CuSiBiS (R3m)

This crystal was modelled from CuSiAsS (R3m; itself a constructed crystal) by replacing As by Bi.

VASP relaxed the cell in r2SCAN, with PBE PAW potentials (Si, S, Cu, Bi_d), a 500 eV cutoff, Gaussian smearing of 0.02 eV. A copy was also relaxed with the hybrid HSE06 (VASP) and PBEsol (VASP).

Computing times, on virtual CPUs of a shared Intel Xeon server
Method | k-points | One run
r2SCAN (VASP) | 8×8×8 | 4.2 min on 1 CPU
PBEsol (VASP) | 8×8×8 | 54 s on 1 CPU
TASK (VASP) | 8×8×8 | 4.1 min on 1 CPU
LAK (VASP) | 8×8×8 | 2.7 min on 2 CPUs
HSE06 (VASP) | 4×4×4 | 7.1 min on 2 CPUs
PBE0 (VASP) | 5×5×5 | 97 s on 12 CPUs
One run is the wall time to compute the 4-atom cell from scratch, at fixed geometry with those k-points, plus any analysis of its bands, orbitals and charges, which differs between methods. Semilocal runs correct the energies, forces and stresses of HSE06 (VASP) for a coarse k-mesh, and a single run's time leaves them out.

Spin-orbit coupling is left out of the properties listed below, though the crystal holds Bi. The formation energy's elemental references include the S8 molecule. Optical values are for the mean permittivity over polarisations, from direct transitions, broadened by 0.1 eV or more, and lack excitons, local fields and phonons. They have a k-mesh of their own (16×16×16), which can leave them a few per cent off. For HSE06 they come from its own bands, often on a coarser mesh. The onset of absorption is not the band gap. In tests on known crystals, it was typically 23% too low in PBEsol and 8% too low in r2SCAN, but 9% too high with the hybrid HSE06. In tests on transparent crystals, the index at 589 nm was typically 11% too high in PBEsol and 6% too high in r2SCAN, and 3 or 4% off with the hybrid HSE06. The HSE06 k-mesh is coarse, which can put its gap about 0.05 eV off.

data_CuSiBiS
_symmetry_space_group_name_H-M 'R3m'
_symmetry_Int_Tables_number 160
_cell_length_a 4.031
_cell_length_b 4.031
_cell_length_c 19.748
_cell_angle_alpha 90
_cell_angle_beta 90
_cell_angle_gamma 120
loop_
_atom_site_label
_atom_site_fract_x
_atom_site_fract_y
_atom_site_fract_z
Si1 0 0 0.526
S1 0 0 0.6344
Cu1 0 0 0.9858
Bi1 0 0 0.1279

Property | r2SCAN | HSE06 | PBEsol
Band gap (eV) | 0.34 | 0.88 | 0.03
Formation energy (eV/atom) | −0.093 | −0.134 | −0.050
Volume per atom (Å³) | 23.15 | 23.48 | 22.54
Onset of strong absorption (10 per μm), in eV | 1.62 | 2.14 | 1.37
Reflectance at 589 nm (%) | 38.8 | 34.3 | 42.0
Refractive index at 589 nm | 3.93 | 3.77 | 4.14

In r2SCAN the gap is indirect; the valence edge is mainly Cu d, Bi p and S p. PBE0 typically makes a semiconductor's gap 0.5 eV too wide. The hybrid PBE0 in the program VASP disagrees on the band gap, giving 1.43 eV. Local-orbital vdW-DF2 in the program SIESTA disagrees on the volume per atom, giving 26.45 Å³.

At 0 K, PBEsol finds no imaginary vibration at the zone centre.